Relaxed point defects in CdInPS (R3m)

Each is one defect in a periodic cell, named by the atoms that it adds and removes. Nearby atoms may have rearranged, and its site needn't be the most stable one. Unless it was free, the lattice is the bulk crystal's, which may come from another functional.

Cd in place of one In atom (Cd13In11P12S12, charge +1), loosely relaxed in r2SCAN+rVV10:
48
Lattice="-8.2957 2.3947 -6.7905 -2.0739 -8.3816 -6.7905 -10.3696 1.1974 6.7905" pbc="T T T"
P -10.367 -5.953 -11.096
In -10.381 -3.561 -10.299
S -10.429 -3.657 -7.777
S -6.148 -3.601 -7.792
S -14.648 -3.533 -7.782
S -4.123 -7.243 -7.747
S -8.188 -7.088 -7.741
S -8.376 -0.236 -7.533
Cd -12.583 -4.707 -6.854
Cd -8.264 -4.652 -6.854
Cd -16.572 -4.951 -6.83
Cd -4.171 -4.874 -6.788
Cd -14.499 -1.189 -6.78
Cd -8.339 2.209 -6.827
Cd -10.518 -1.339 -6.721
Cd -6.166 -1.267 -6.738
P -12.632 -4.656 -4.354
P -8.192 -4.67 -4.357
P -16.592 -4.762 -4.319
P -4.145 -4.768 -4.275
P -14.545 -1.07 -4.269
P -12.493 2.434 -4.259
P -18.624 -1.16 -4.198
P -10.383 -1.172 -4.211
P -6.164 -1.139 -4.218
Cd -10.417 -5.573 -3.937
In -14.544 -6.003 -3.488
In -6.228 -5.945 -3.506
In -16.527 -2.387 -3.513
In -4.114 -2.388 -3.469
In -12.496 -2.319 -3.499
In -8.257 -2.334 -3.538
In -10.404 1.252 -3.535
In -6.204 1.264 -3.512
In -14.506 1.246 -3.307
S -10.379 -6.925 -1.529
S -12.465 -2.48 -0.966
S -10.416 1.243 -0.957
S -4.154 -2.41 -0.943
S -8.261 -2.329 -0.941
S -14.381 1.016 -0.816
Cd -8.247 0.147 -0.569
Cd -4.115 -0.043 0.01
Cd -12.336 -0.143 0.09
Cd -10.361 -3.147 0.157
P -12.364 -0.04 2.598
P -8.311 0.303 3.419
In -10.358 -1.211 3.577
